Relaxed crystal structures

Na2CuAuO4 (P2/c), relaxed in r2SCAN+rVV10:
{"group": "P2/c", "cell": {"a": 6.29, "b": 5.766, "c": 6.417, "beta": 123.07}, "sites": [["Au", "2e", 0, 0.1262, 0.25], ["Cu", "2e", 0, 0.6265, 0.25], ["Na", "2f", 0.5, 0.3764, 0.25], ["Na", "2f", 0.5, 0.8695, 0.25], ["O", "4g", 0.2356, 0.3959, 0.4075], ["O", "4g", 0.239, 0.8568, 0.4066]]}

Na5Cu3Au2O10 (C2/m), relaxed in r2SCAN+rVV10:
{"group": "C2/m", "cell": {"a": 6.401, "b": 14.25, "c": 6.255, "beta": 122.8}, "sites": [["Cu", "2a", 0, 0, 0], ["Au", "4g", 0, 0.2021, 0], ["Cu", "4g", 0, 0.4042, 0], ["Na", "4h", 0, 0.0962, 0.5], ["Na", "4h", 0, 0.3003, 0.5], ["Na", "2d", 0, 0.5, 0.5], ["O", "8j", 0.1597, 0.093, 0.2365], ["O", "8j", 0.1583, 0.3108, 0.2396], ["O", "4i", 0.1535, 0.5, 0.2253]]}

Na2NiAuO4 (P2/c), relaxed in r2SCAN+rVV10:
{"group": "P2/c", "cell": {"a": 6.285, "b": 5.734, "c": 6.39, "beta": 122.63}, "sites": [["Au", "2e", 0, 0.1254, 0.25], ["Ni", "2e", 0, 0.6254, 0.25], ["Na", "2f", 0.5, 0.3768, 0.25], ["Na", "2f", 0.5, 0.8708, 0.25], ["O", "4g", 0.2345, 0.3951, 0.4105], ["O", "4g", 0.2374, 0.856, 0.4091]]}

Na5Cu3Au2O10 (P-1), relaxed in r2SCAN+rVV10:
{"group": "P-1", "cell": {"a": 6.394, "b": 7.815, "c": 6.875, "alpha": 54.51, "beta": 119.51, "gamma": 114.25}, "sites": [["Cu", "1a", 0, 0, 0], ["Au", "2i", 0.2021, 0.405, -0.0018], ["Cu", "2i", 0.4045, 0.8087, 0], ["Na", "1b", 0, 0, 0.5], ["Na", "2i", 0.1954, 0.3962, 0.4998], ["Na", "2i", 0.4068, 0.8011, 0.4991], ["O", "2i", 0.206, 0.0924, 0.2351], ["O", "2i", 0.0215, 0.7192, 0.2383], ["O", "2i", 0.4206, 0.5265, 0.2374], ["O", "2i", 0.7972, 0.2819, 0.2386], ["O", "2i", 0.6112, 0.9094, 0.2265]]}
